Relaxed structures from a DFT study of these cases:
- MoO2Cl2 adsorbed on a full inhibitor layer of butanal (bound by butanal + H* → C4H9O*; 3.0 per nm²) on hydroxylated monoclinic ZrO2(-111), with 4.5 bridging OH per nm²
- the reaction [C4H8O]H* + MoO2Cl2 → [C4H8O]MoO2Cl* + HCl at a full inhibitor layer of butanal (bound by butanal + H* → C4H9O*; 3.0 per nm²) on hydroxylated monoclinic ZrO2(-111), with 4.5 bridging OH per nm²
- the reaction O-H* + MoO2Cl2 → O-MoO2Cl* + HCl at a full inhibitor layer of butanal (bound by butanal + H* → C4H9O*; 3.0 per nm²) on hydroxylated monoclinic ZrO2(-111), with 4.5 bridging OH per nm²
- MoO2Cl2 adsorbed on a full inhibitor layer of butanal (bound by butanal + H* → C4H9O*; 3.0 per nm²), less one molecule per cell, on hydroxylated monoclinic ZrO2(-111), with 4.5 bridging OH per nm²
- the reaction O-H* + MoO2Cl2 → O-MoO2Cl* + HCl at a full inhibitor layer of butanal (bound by butanal + H* → C4H9O*; 3.0 per nm²), less one molecule per cell, on hydroxylated monoclinic ZrO2(-111), with 4.5 bridging OH per nm²
- the reaction [C4H8O]H* + MoO2Cl2 → [C4H8O]MoOCl2(OH)* at a full inhibitor layer of butanal (bound by butanal + H* → C4H9O*; 3.0 per nm²), less one molecule per cell, on hydroxylated monoclinic ZrO2(-111), with 4.5 bridging OH per nm²

They can include metastable forms and reference structures, such as a clean host or a free molecule. Learned potentials proposed many of the starting structures, and made any amorphous part.

A slab (C16Cl2H44MoO84Zr36), relaxed in r2SCAN+rVV10 with the first 45 atoms held:
183
Lattice="11.9703 0 0 -4.9808 11.1149 0 0 0 27.5" pbc="T T F"
H 0.136 2.003 6.001
H 6.455 5.707 6.001
H 0.808 9.414 6
H 7.439 2.711 6.131
H 1.79 6.416 6.131
H -3.862 10.115 6.135
O -0.314 2.757 6.399
O 6.005 6.461 6.4
O 0.357 10.167 6.4
O 7.946 3.331 6.665
O 2.297 7.037 6.664
O -3.355 10.739 6.665
O 10.665 0.424 7.316
O 5.014 4.129 7.315
O -0.636 7.834 7.316
O 4.149 0.677 7.63
O 8.146 0.699 7.563
Zr 9.684 2.355 7.648
O -1.501 4.382 7.631
O 2.496 4.404 7.561
Zr 4.033 6.059 7.648
O -3.155 8.109 7.562
O 4.819 8.087 7.63
Zr -1.617 9.764 7.647
Zr 3.741 2.632 8.046
Zr -1.91 6.337 8.046
Zr 4.411 10.042 8.046
Zr 6.226 0.108 8.101
Zr 0.575 3.813 8.1
Zr 6.894 7.518 8.101
O 1.751 2.014 8.175
O 8.07 5.719 8.178
O 2.42 9.424 8.178
Zr 0.501 0.4 8.405
Zr 6.821 4.106 8.405
Zr 1.17 7.811 8.405
O 5.89 2.14 8.743
O 0.24 5.845 8.743
O 6.559 9.55 8.743
O -0.659 2.231 9.026
O 5.661 5.936 9.027
O 0.01 9.641 9.027
O 8.57 3.07 9.241
O 2.919 6.775 9.241
O -2.731 10.48 9.241
O 3.802 3.042 9.973
O -1.862 6.73 9.987
O 4.483 10.44 9.984
O 6.679 0.195 10.308
O 1.026 3.889 10.309
O 7.354 7.592 10.311
O 0.246 0.304 10.546
O 6.565 4.028 10.534
O 0.916 7.729 10.542
Zr 5.542 2.044 10.864
Zr -0.102 5.746 10.861
Zr 6.237 9.434 10.857
O 4.237 0.461 11.014
O -1.396 4.164 11.047
O 4.92 7.877 11.042
Zr -0.257 2.325 11.136
Zr 0.407 9.745 11.146
Zr 6.053 6.035 11.152
Zr 8.622 3.56 11.257
Zr 2.97 7.258 11.261
Zr -2.673 10.939 11.266
O 9.758 1.749 11.448
O 4.104 5.448 11.443
O -1.546 9.135 11.439
Zr 8.43 0.177 11.562
Zr 2.783 3.867 11.575
Zr -2.862 7.545 11.612
O 1.8 1.861 11.864
O 8.112 5.573 11.886
O 2.496 9.289 11.854
O 7.323 2.015 12.055
O 1.657 5.702 12.071
O -3.991 9.362 12.109
O 4.48 2.883 12.425
O -1.14 6.599 12.439
O 5.218 10.329 12.449
O 0.522 10.274 13.128
O -0.189 2.752 13.182
O 6.146 6.552 13.176
O 9.013 3.748 13.526
O 3.302 7.393 13.477
O -2.347 11.081 13.464
O 8.129 0.097 13.67
O 2.42 3.767 13.697
O -3.161 7.381 13.813
Zr 1.564 1.751 14.012
O 6.509 3.918 13.979
Zr 7.765 5.471 14.039
Zr 2.219 9.235 14.001
O 0.896 7.639 14.102
O 0.243 0.181 14.281
Zr 7.68 2.105 14.33
Zr 2.044 5.788 14.327
Zr 4.528 3.332 14.419
Zr -1.003 7.117 14.418
Zr -3.579 9.475 14.385
Zr 5.241 10.744 14.389
O 5.74 1.499 14.553
O 0.002 5.201 14.614
Zr -1.239 3.501 14.696
Zr 5.028 7.336 14.715
O 6.421 8.893 14.712
O -1.478 9.074 14.739
Zr -0.573 11.043 14.687
O 4.093 5.339 14.809
O 9.766 1.629 14.961
O 3.295 1.774 15.147
O 3.973 9.237 15.136
O 0.527 2.551 15.717
O 9.367 5.239 15.656
O 6.62 6.173 15.738
O 1.117 10.04 15.66
O 7.54 2.697 16.241
O 2.165 6.464 16.272
H 5.646 4.609 16.377
H 0.98 9.502 16.448
O -3.402 9.939 16.372
O 5.399 3.667 16.503
H 7.072 6.602 16.482
O -0.914 7.01 16.599
H 3.167 0.662 16.906
O -0.829 3.824 16.947
O 4.268 7.294 16.859
H 3.935 8.206 16.913
O -1.358 10.919 16.851
C 0.466 3.11 16.966
C 6.579 3.052 17.148
H 1.223 3.894 17.108
H -1.744 8.96 17.079
C 3.13 6.41 17.233
C -2.337 9.865 17.22
H 11.779 0.24 17.31
H 3.615 5.429 17.285
H 5.535 1.195 17.418
H 10.462 1.393 17.439
Mo -2.111 5.96 17.355
H -1.458 3.409 17.588
O 8.553 6.98 17.674
H 6.95 3.855 17.784
C 11.353 1.016 17.955
C 6.155 1.876 18.007
H 2.604 8.971 18.046
C 0.421 2.133 18.117
H 1.032 8.168 18.102
H 7.084 1.34 18.224
H 1.422 1.716 18.236
H 3.442 2.044 18.632
H 4.005 3.711 18.646
C 2.654 6.863 18.598
C 2 8.243 18.609
Cl 9.019 4.096 18.748
C -2.711 10.035 18.674
H -3.199 11.003 18.808
H -3.461 9.271 18.898
H 0.229 2.72 19.024
H 1.935 6.127 18.966
C 4.049 2.765 19.186
H 5.25 10.711 19.151
C 10.926 0.426 19.294
C 5.477 2.254 19.322
Cl -0.728 6.147 19.288
H 3.516 6.845 19.274
H -0.771 10.655 19.342
H -1.052 8.927 19.458
C -1.52 9.905 19.611
H 6.093 2.999 19.837
H 11.779 0.046 19.861
H 10.427 1.18 19.907
H 5.473 1.371 19.968
C 1.812 8.769 20.026
H 1.364 9.763 20.027
H 3.582 2.908 20.163
H 2.77 8.83 20.548
H 1.159 8.106 20.598
C -1.911 10.063 21.073
H -2.357 11.044 21.259
H -2.643 9.306 21.365
H -1.045 9.96 21.73

A slab (C16H44O82Zr36), relaxed in r2SCAN+rVV10 with the first 45 atoms held:
178
Lattice="11.9703 0 0 -4.9808 11.1149 0 0 0 27.5" pbc="T T F"
H 0.136 2.003 6.001
H 6.455 5.707 6.001
H 0.808 9.414 6
H 7.439 2.711 6.131
H 1.79 6.416 6.131
H -3.862 10.115 6.135
O -0.314 2.757 6.399
O 6.005 6.461 6.4
O 0.357 10.167 6.4
O 7.946 3.331 6.665
O 2.297 7.037 6.664
O -3.355 10.739 6.665
O 10.665 0.424 7.316
O 5.014 4.129 7.315
O -0.636 7.834 7.316
O 4.149 0.677 7.63
O 8.146 0.699 7.563
Zr 9.684 2.355 7.648
O -1.501 4.382 7.631
O 2.496 4.404 7.561
Zr 4.033 6.059 7.648
O -3.155 8.109 7.562
O 4.819 8.087 7.63
Zr -1.617 9.764 7.647
Zr 3.741 2.632 8.046
Zr -1.91 6.337 8.046
Zr 4.411 10.042 8.046
Zr 6.226 0.108 8.101
Zr 0.575 3.813 8.1
Zr 6.894 7.518 8.101
O 1.751 2.014 8.175
O 8.07 5.719 8.178
O 2.42 9.424 8.178
Zr 0.501 0.4 8.405
Zr 6.821 4.106 8.405
Zr 1.17 7.811 8.405
O 5.89 2.14 8.743
O 0.24 5.845 8.743
O 6.559 9.55 8.743
O -0.659 2.231 9.026
O 5.661 5.936 9.027
O 0.01 9.641 9.027
O 8.57 3.07 9.241
O 2.919 6.775 9.241
O -2.731 10.48 9.241
O 3.791 3.025 9.99
O -1.845 6.733 9.978
O 4.475 10.435 9.984
O 6.673 0.185 10.307
O 1.039 3.885 10.318
O 7.345 7.602 10.303
O 0.25 0.323 10.541
O 6.559 4.022 10.538
O 0.915 7.722 10.543
Zr -0.083 5.73 10.845
Zr 5.537 2.041 10.868
Zr 6.224 9.444 10.853
O 4.239 0.461 11.036
O -1.396 4.166 11.035
O 4.914 7.876 11.035
Zr 6.05 6.032 11.15
Zr 0.404 9.742 11.147
Zr -0.26 2.332 11.157
Zr 8.62 3.546 11.251
Zr 2.97 7.248 11.264
Zr -2.683 10.958 11.272
O 9.76 1.734 11.433
O 4.102 5.438 11.442
O -1.551 9.146 11.44
Zr 8.423 0.168 11.568
Zr 2.789 3.856 11.614
Zr -2.881 7.583 11.56
O 8.131 5.576 11.844
O 1.799 1.854 11.917
O 2.479 9.275 11.866
O 7.309 1.99 12.054
O 1.658 5.694 12.093
O -4.001 9.41 12.077
O -1.129 6.598 12.42
O 4.508 2.888 12.467
O 5.215 10.33 12.452
O 0.499 10.25 13.149
O -0.164 2.83 13.183
O 6.147 6.55 13.155
O 8.98 3.657 13.438
O 3.327 7.382 13.477
O -2.345 11.066 13.511
O 8.104 0.073 13.671
O 2.461 3.771 13.74
O -3.208 7.472 13.67
O 6.548 3.908 14.041
Zr 7.859 5.467 13.976
Zr 2.205 9.199 14.012
Zr 1.534 1.775 14.073
O 0.903 7.614 14.192
O 0.253 0.176 14.312
Zr 7.705 2.087 14.316
Zr -1.081 7.01 14.347
Zr 2.083 5.8 14.369
Zr -3.568 9.456 14.375
Zr 5.23 10.752 14.392
Zr 4.573 3.324 14.467
O 5.755 1.482 14.637
Zr -1.273 3.641 14.672
O 0.122 5.211 14.71
Zr 5.068 7.317 14.698
O 6.433 8.891 14.72
Zr -0.571 11.014 14.707
O -1.485 8.987 14.813
O 9.755 1.633 14.871
O 4.143 5.335 14.875
O -2.358 5.482 15.1
O 3.974 9.228 15.143
O 3.29 1.763 15.197
O 6.729 6.185 15.725
O 1.121 10.032 15.7
O 0.377 2.548 15.757
O 7.746 2.698 16.299
O 2.222 6.553 16.319
H 5.933 4.647 16.372
H 7.212 6.703 16.377
H 0.938 9.391 16.394
O -3.441 9.739 16.456
O 5.632 3.732 16.581
H 6.436 10.943 16.722
H 3.965 8.25 16.784
H 3.053 0.538 16.909
O -1.367 3.399 16.948
O 4.335 7.351 16.891
O -1.425 10.822 16.865
H 9.873 2.753 17.006
H 9.962 0.779 17.13
C -0.05 2.748 17.05
H -1.703 8.837 17.057
C 6.774 3.059 17.202
C -2.34 9.713 17.242
H 5.681 1.231 17.271
H 3.681 5.485 17.291
C 3.199 6.469 17.257
C 10.908 0.386 17.519
H 0.568 3.515 17.537
C -0.134 1.526 17.944
H 7.189 3.804 17.902
H 0.885 1.144 18.046
C 6.248 1.854 17.968
H 2.665 8.995 18.094
H 7.131 1.271 18.248
H 3.497 2.201 18.227
H 1.096 8.223 18.214
H 5.042 9.693 18.335
H 4.118 3.79 18.622
C 2.73 6.893 18.64
C 2.084 8.276 18.685
C -2.631 9.823 18.727
C 5.634 10.547 18.671
H -0.429 1.889 18.937
H -3.091 10.795 18.937
C 4.049 2.765 18.984
H 2.019 6.142 18.999
H -3.38 9.062 18.968
H 6.555 10.156 19.102
C 5.429 2.157 19.221
H -0.607 10.313 19.222
H 3.595 6.862 19.311
H -1.004 8.622 19.449
H 5.077 11.053 19.464
C -1.389 9.639 19.586
H 5.309 1.218 19.772
H 3.46 2.766 19.904
H 6.007 2.815 19.881
C 1.959 8.806 20.107
H 1.502 9.796 20.129
H 2.944 8.88 20.576
H 1.348 8.141 20.724
C -1.651 9.898 21.062
H -1.995 10.923 21.222
H -2.422 9.227 21.45
H -0.75 9.752 21.661

A slab (C16H44O82Zr36), relaxed in r2SCAN+rVV10 with the first 45 atoms held:
178
Lattice="11.9703 0 0 -4.9808 11.1149 0 0 0 27.5" pbc="T T F"
H 0.136 2.003 6.001
H 6.455 5.707 6.001
H 0.808 9.414 6
H 7.439 2.711 6.131
H 1.79 6.416 6.131
H -3.862 10.115 6.135
O -0.314 2.757 6.399
O 6.005 6.461 6.4
O 0.357 10.167 6.4
O 7.946 3.331 6.665
O 2.297 7.037 6.664
O -3.355 10.739 6.665
O 10.665 0.424 7.316
O 5.014 4.129 7.315
O -0.636 7.834 7.316
O 4.149 0.677 7.63
O 8.146 0.699 7.563
Zr 9.684 2.355 7.648
O -1.501 4.382 7.631
O 2.496 4.404 7.561
Zr 4.033 6.059 7.648
O -3.155 8.109 7.562
O 4.819 8.087 7.63
Zr -1.617 9.764 7.647
Zr 3.741 2.632 8.046
Zr -1.91 6.337 8.046
Zr 4.411 10.042 8.046
Zr 6.226 0.108 8.101
Zr 0.575 3.813 8.1
Zr 6.894 7.518 8.101
O 1.751 2.014 8.175
O 8.07 5.719 8.178
O 2.42 9.424 8.178
Zr 0.501 0.4 8.405
Zr 6.821 4.106 8.405
Zr 1.17 7.811 8.405
O 5.89 2.14 8.743
O 0.24 5.845 8.743
O 6.559 9.55 8.743
O -0.659 2.231 9.026
O 5.661 5.936 9.027
O 0.01 9.641 9.027
O 8.57 3.07 9.241
O 2.919 6.775 9.241
O -2.731 10.48 9.241
O 3.795 3.026 9.986
O -1.848 6.731 9.979
O 4.473 10.433 9.985
O 6.674 0.183 10.306
O 1.036 3.886 10.316
O 7.347 7.598 10.306
O 0.25 0.322 10.539
O 6.561 4.023 10.539
O 0.917 7.725 10.542
Zr -0.086 5.732 10.845
Zr 5.54 2.04 10.869
Zr 6.226 9.445 10.853
O 4.239 0.459 11.035
O -1.398 4.167 11.039
O 4.916 7.879 11.039
Zr 0.404 9.743 11.149
Zr -0.262 2.332 11.154
Zr 6.051 6.032 11.156
Zr 8.618 3.543 11.254
Zr 2.971 7.253 11.263
Zr -2.681 10.954 11.27
O 9.757 1.734 11.427
O 4.102 5.442 11.44
O -1.55 9.143 11.438
Zr 8.424 0.17 11.569
Zr 2.793 3.86 11.603
Zr -2.882 7.58 11.567
O 1.8 1.855 11.905
O 8.131 5.57 11.859
O 2.482 9.28 11.87
O 7.309 1.987 12.054
O 1.657 5.698 12.086
O -4.001 9.409 12.078
O -1.132 6.6 12.42
O 4.508 2.889 12.459
O 5.226 10.345 12.451
O -0.186 2.808 13.182
O 6.141 6.548 13.162
O 0.504 10.256 13.15
O 8.984 3.632 13.453
O 3.325 7.383 13.476
O -2.344 11.058 13.505
O 8.124 0.084 13.68
O 2.465 3.775 13.72
O -3.208 7.467 13.679
O 6.544 3.908 14.034
Zr 7.855 5.461 13.989
Zr 2.202 9.199 14.014
Zr 1.55 1.777 14.053
O 0.899 7.617 14.177
Zr 7.706 2.083 14.334
Zr 2.079 5.798 14.35
Zr -1.085 7.005 14.349
O 0.261 0.19 14.352
Zr -3.568 9.456 14.384
Zr 5.242 10.747 14.394
Zr 4.574 3.329 14.461
O 5.758 1.478 14.63
Zr -1.272 3.622 14.687
O 0.114 5.209 14.698
Zr 5.06 7.316 14.708
O 6.426 8.893 14.705
Zr -0.573 11.014 14.71
O -1.483 8.986 14.82
O 4.133 5.338 14.877
O 9.781 1.619 14.977
O -2.357 5.466 15.107
O 3.974 9.227 15.14
O 3.302 1.764 15.177
O 0.504 2.644 15.714
O 6.72 6.193 15.732
O 1.11 10.018 15.712
O 7.692 2.728 16.276
O 2.184 6.532 16.303
H 5.864 4.658 16.403
H 7.207 6.709 16.384
H 0.883 9.344 16.361
O -3.466 9.694 16.456
O 5.573 3.738 16.592
H 3.926 8.256 16.82
H 3.001 0.544 16.915
O 4.28 7.35 16.91
O -1.474 10.832 16.858
C 0.264 3.118 16.977
O -1.179 3.414 17.016
H 10.304 2.572 17.077
H 0.712 4.112 17.124
H -1.712 8.847 17.093
H 5.505 1.322 17.236
C 6.732 3.059 17.188
C 3.134 6.486 17.274
C -2.372 9.712 17.251
H 3.609 5.501 17.373
H 7.779 0.485 17.506
H 0.165 1.205 17.914
C 6.179 1.841 17.92
H 7.146 3.793 17.896
H 1.739 1.999 17.965
C 0.661 2.171 18.081
C 7.261 0.875 18.387
H 2.217 8.007 18.441
C 2.58 6.981 18.599
C -2.698 9.839 18.726
H 5.579 2.195 18.766
H 1.694 6.377 18.824
H 6.777 0.016 18.863
H 8.784 2.343 18.885
H -3.317 10.726 18.883
H -3.323 8.976 18.979
C 8.268 1.498 19.348
H -0.78 9.067 19.313
H -0.917 10.805 19.447
C 0.375 2.724 19.472
H 4.463 7.495 19.491
H -0.701 2.883 19.586
H 0.841 3.712 19.559
C -1.461 9.871 19.617
H 9.024 0.773 19.658
C 3.561 6.939 19.761
H 3.877 5.904 19.93
H 7.777 1.872 20.251
H 0.404 0.837 20.542
H 1.964 1.656 20.488
C 0.887 1.816 20.58
H 2.67 8.558 20.891
C 2.96 7.514 21.037
C -1.797 9.72 21.095
H 2.065 6.964 21.337
H -2.287 8.763 21.288
H -2.475 10.509 21.428
H 0.695 2.243 21.566
H -0.901 9.767 21.716
H 3.667 7.478 21.868

A slab (C16Cl2H44MoO84Zr36), relaxed in r2SCAN+rVV10 with the first 45 atoms held:
183
Lattice="11.9703 0 0 -4.9808 11.1149 0 0 0 27.5" pbc="T T F"
H 0.136 2.003 6.001
H 6.455 5.707 6.001
H 0.808 9.414 6
H 7.439 2.711 6.131
H 1.79 6.416 6.131
H -3.862 10.115 6.135
O -0.314 2.757 6.399
O 6.005 6.461 6.4
O 0.357 10.167 6.4
O 7.946 3.331 6.665
O 2.297 7.037 6.664
O -3.355 10.739 6.665
O 10.665 0.424 7.316
O 5.014 4.129 7.315
O -0.636 7.834 7.316
O 4.149 0.677 7.63
O 8.146 0.699 7.563
Zr 9.684 2.355 7.648
O -1.501 4.382 7.631
O 2.496 4.404 7.561
Zr 4.033 6.059 7.648
O -3.155 8.109 7.562
O 4.819 8.087 7.63
Zr -1.617 9.764 7.647
Zr 3.741 2.632 8.046
Zr -1.91 6.337 8.046
Zr 4.411 10.042 8.046
Zr 6.226 0.108 8.101
Zr 0.575 3.813 8.1
Zr 6.894 7.518 8.101
O 1.751 2.014 8.175
O 8.07 5.719 8.178
O 2.42 9.424 8.178
Zr 0.501 0.4 8.405
Zr 6.821 4.106 8.405
Zr 1.17 7.811 8.405
O 5.89 2.14 8.743
O 0.24 5.845 8.743
O 6.559 9.55 8.743
O -0.659 2.231 9.026
O 5.661 5.936 9.027
O 0.01 9.641 9.027
O 8.57 3.07 9.241
O 2.919 6.775 9.241
O -2.731 10.48 9.241
O 3.795 3.031 9.979
O -1.85 6.732 9.976
O 4.472 10.42 9.993
O 6.681 0.167 10.316
O 1.026 3.876 10.305
O 7.346 7.623 10.313
O 0.257 0.315 10.541
O 6.555 4.028 10.538
O 0.919 7.731 10.544
Zr -0.087 5.728 10.845
Zr 5.541 2.044 10.866
Zr 6.215 9.458 10.867
O 4.249 0.457 11.037
O 4.91 7.878 11.036
O -1.402 4.175 11.053
Zr -0.267 2.326 11.153
Zr 8.61 3.547 11.243
Zr 6.041 6.053 11.162
Zr 0.416 9.736 11.15
Zr 2.967 7.241 11.282
Zr -2.67 10.966 11.261
O 9.745 1.736 11.408
O -1.559 9.158 11.427
O 4.115 5.438 11.46
Zr 8.44 0.153 11.59
Zr 2.786 3.86 11.588
Zr -2.874 7.583 11.55
O 8.103 5.596 11.838
O 1.806 1.859 11.899
O 2.496 9.258 11.902
O 7.31 1.977 12.036
O 1.644 5.686 12.058
O -3.994 9.412 12.139
O 4.485 2.876 12.442
O -1.118 6.656 12.41
O 5.274 10.368 12.466
O -0.201 2.751 13.169
O 6.14 6.669 13.204
O 0.494 10.177 13.167
O 8.962 3.662 13.416
O 3.268 7.3 13.493
O -2.304 11.072 13.496
O 8.1 0.074 13.692
O 2.473 3.788 13.706
O -3.192 7.465 13.67
O 6.509 3.908 13.929
Zr 1.541 1.792 14.048
Zr 7.846 5.455 13.965
Zr 2.243 9.149 14.044
O 0.3 0.142 14.329
Zr 7.674 2.097 14.276
O 0.886 7.599 14.339
Zr -3.491 9.448 14.316
Zr 4.555 3.341 14.447
Zr 2.034 5.765 14.394
Zr -1.101 6.982 14.358
Zr 5.258 10.858 14.442
O 0.04 5.171 14.481
O 5.728 1.489 14.569
Zr -1.301 3.623 14.668
Zr -0.542 11.029 14.691
O 9.744 1.674 14.844
Zr 5.046 7.232 14.812
O -1.545 9.001 14.915
O 4.168 9.175 14.886
O 4.116 5.367 14.95
O -2.376 5.457 15.101
O 3.297 1.791 15.161
O 6.699 8.84 15.206
O 0.498 2.656 15.685
O 6.682 5.959 15.67
O 1.161 10.069 15.708
O 7.656 2.695 16.215
H 5.835 4.624 16.315
O 1.782 5.702 16.446
H 7.233 6.246 16.42
O 2.956 7.606 16.382
H 1 9.426 16.407
O 5.545 3.702 16.531
O -3.48 9.871 16.703
H 3.045 0.747 16.82
O -1.485 10.997 16.798
C 0.21 3.154 16.946
H 3.512 8.223 16.883
H 10.323 2.398 17.043
O -1.255 3.287 16.969
H 0.549 4.19 17.032
C 6.719 3.069 17.139
O 5.456 7.749 17.14
Cl 5.445 10.904 17.099
C 2.558 6.474 17.237
H 5.53 1.321 17.298
H -1.688 9.061 17.253
Mo 6.81 8.837 17.354
C -2.272 9.971 17.418
H 3.497 5.969 17.528
H 7.802 0.531 17.67
H 7.147 3.844 17.792
Cl 8.433 7.121 17.762
H 0.437 1.284 17.954
C 6.187 1.9 17.951
H 1.838 2.37 18
C 0.744 2.326 18.086
H 0.891 7.452 18.145
C 7.273 0.991 18.509
C 1.842 7.005 18.467
H 2.795 8.93 18.711
H 5.57 2.315 18.756
H 8.778 2.51 18.896
C -2.416 10.246 18.9
O 6.754 9.299 18.975
H 6.793 0.172 19.057
H 1.587 6.139 19.087
H -0.289 9.98 19.15
H -3.161 11.027 19.062
H 4.165 0.524 19.257
C 2.674 7.996 19.275
C 8.266 1.699 19.421
C 0.31 2.866 19.444
H 3.684 7.594 19.414
H -2.812 9.343 19.369
H -0.78 2.816 19.519
H 0.571 3.928 19.503
C -1.087 10.622 19.548
H 9.029 1.006 19.782
H 7.768 2.136 20.291
H 2.029 2.139 20.549
H 1.038 8.694 20.519
H 0.629 1.062 20.605
C 0.937 2.11 20.606
C 2.057 8.316 20.629
C -1.129 10.514 21.065
H 2.637 9.069 21.163
H 2.008 7.422 21.256
H -1.332 9.489 21.384
H 3.066 0.033 21.481
H -0.181 10.822 21.51
H 0.642 2.54 21.564

A slab (C16ClH43MoO84Zr36), relaxed in r2SCAN+rVV10 with the first 45 atoms held:
181
Lattice="11.9703 0 0 -4.9808 11.1149 0 0 0 27.5" pbc="T T F"
H 0.136 2.003 6.001
H 6.455 5.707 6.001
H 0.808 9.414 6
H 7.439 2.711 6.131
H 1.79 6.416 6.131
H -3.862 10.115 6.135
O -0.314 2.757 6.399
O 6.005 6.461 6.4
O 0.357 10.167 6.4
O 7.946 3.331 6.665
O 2.297 7.037 6.664
O -3.355 10.739 6.665
O 10.665 0.424 7.316
O 5.014 4.129 7.315
O -0.636 7.834 7.316
O 4.149 0.677 7.63
O 8.146 0.699 7.563
Zr 9.684 2.355 7.648
O -1.501 4.382 7.631
O 2.496 4.404 7.561
Zr 4.033 6.059 7.648
O -3.155 8.109 7.562
O 4.819 8.087 7.63
Zr -1.617 9.764 7.647
Zr 3.741 2.632 8.046
Zr -1.91 6.337 8.046
Zr 4.411 10.042 8.046
Zr 6.226 0.108 8.101
Zr 0.575 3.813 8.1
Zr 6.894 7.518 8.101
O 1.751 2.014 8.175
O 8.07 5.719 8.178
O 2.42 9.424 8.178
Zr 0.501 0.4 8.405
Zr 6.821 4.106 8.405
Zr 1.17 7.811 8.405
O 5.89 2.14 8.743
O 0.24 5.845 8.743
O 6.559 9.55 8.743
O -0.659 2.231 9.026
O 5.661 5.936 9.027
O 0.01 9.641 9.027
O 8.57 3.07 9.241
O 2.919 6.775 9.241
O -2.731 10.48 9.241
O 3.8 3.033 9.981
O -1.851 6.718 9.976
O 4.469 10.419 10.004
O 6.684 0.187 10.318
O 1.033 3.875 10.304
O 7.339 7.605 10.318
O 0.252 0.315 10.544
O 6.564 4.027 10.539
O 0.913 7.729 10.539
Zr -0.087 5.721 10.843
Zr 5.552 2.042 10.867
Zr 6.2 9.459 10.886
O 4.239 0.469 11.013
O -1.394 4.162 11.059
O 4.906 7.88 11.07
Zr 0.406 9.753 11.139
Zr -0.26 2.326 11.151
Zr 6.055 6.035 11.159
Zr 8.617 3.54 11.261
Zr 2.953 7.249 11.256
Zr -2.672 10.963 11.254
O 9.755 1.732 11.416
O 4.103 5.448 11.443
O -1.559 9.148 11.419
Zr -2.872 7.567 11.548
Zr 8.446 0.167 11.617
Zr 2.796 3.859 11.595
O 1.808 1.861 11.892
O 8.132 5.566 11.873
O 2.462 9.285 11.886
O 7.31 1.996 12.065
O 1.641 5.676 12.063
O -4.001 9.402 12.113
O 4.524 2.907 12.447
O -1.117 6.618 12.412
O 5.258 10.348 12.523
O 0.459 10.269 13.144
O -0.196 2.745 13.184
O 6.171 6.573 13.174
O 3.215 7.326 13.43
O 8.974 3.631 13.458
O -2.34 11.06 13.467
O 8.115 0.107 13.71
O 2.478 3.769 13.72
O -3.186 7.454 13.65
Zr 1.545 1.758 14.042
Zr 7.871 5.48 14.021
Zr 2.139 9.211 14.014
O 6.548 3.954 14.102
O 0.868 7.608 14.249
Zr -3.532 9.44 14.277
O 0.296 0.126 14.409
Zr 7.693 2.097 14.35
Zr 2.023 5.764 14.362
Zr -1.099 6.99 14.356
Zr 4.573 3.322 14.454
Zr 5.226 10.76 14.548
O 5.738 1.501 14.587
O 0.088 5.162 14.607
Zr 4.909 7.27 14.596
Zr -1.282 3.585 14.688
Zr -0.588 11.028 14.72
O 6.469 8.814 14.84
O -1.52 8.997 14.801
O 4.199 5.356 14.859
O 9.768 1.638 14.985
O 3.941 9.166 14.97
O 3.304 1.757 15.147
O -2.328 5.439 15.1
O 0.535 2.605 15.703
O 1.068 10.083 15.696
O 7.137 6.488 15.854
O 7.63 2.706 16.294
O 2.171 6.234 16.294
O -3.584 9.132 16.508
H 1.244 9.514 16.472
O 5.456 3.611 16.631
H 5.577 4.572 16.632
O -1.997 10.788 16.609
O 4.962 7.552 16.778
H 2.526 0.476 16.899
H -0.211 7.597 16.878
Mo 6.697 7.951 16.867
C 0.338 3.139 16.951
O -1.107 3.422 17.014
H 0.793 4.133 17.026
H -0.152 5.849 17.134
H 10.398 2.58 17.17
C 6.675 2.99 17.219
H -1.679 8.901 17.195
H 5.527 1.201 17.271
C -2.509 9.605 17.271
Cl 5.726 10.398 17.26
C 1.703 6.854 17.427
H 3.061 8.254 17.356
H 7.842 0.453 17.526
C 0.184 6.807 17.537
O 2.093 8.228 17.456
H 7.05 3.749 17.919
H 0.299 1.287 17.997
C 6.186 1.748 17.952
H 1.86 2.143 18.001
C 0.773 2.269 18.102
H 2.153 6.355 18.303
H -2.446 6.903 18.296
C 7.319 0.835 18.407
O 7.132 7.66 18.476
C -2.809 9.909 18.719
H 5.577 2.074 18.803
H 8.792 2.372 18.845
H -3.699 10.541 18.789
H -1.822 5.366 18.857
C -0.37 6.964 18.948
H 1.908 11.075 18.906
C -1.797 6.443 19.044
H -0.678 10.13 18.998
H 3.418 0.502 19.19
H -3.068 8.966 19.201
C 8.319 1.516 19.335
H -0.307 8.008 19.265
C -1.603 10.546 19.414
C 0.457 2.897 19.455
H -0.624 3.044 19.539
H 0.907 3.896 19.5
H 9.108 0.823 19.631
H 0.271 6.403 19.638
H -2.242 6.632 20.023
H 7.835 1.889 20.242
H 0.493 1.06 20.598
H 2.034 1.921 20.579
C 0.951 2.051 20.618
C -1.624 10.329 20.921
H -1.56 9.264 21.155
H -2.547 10.708 21.363
H -0.786 10.831 21.407
H 0.706 2.512 21.577
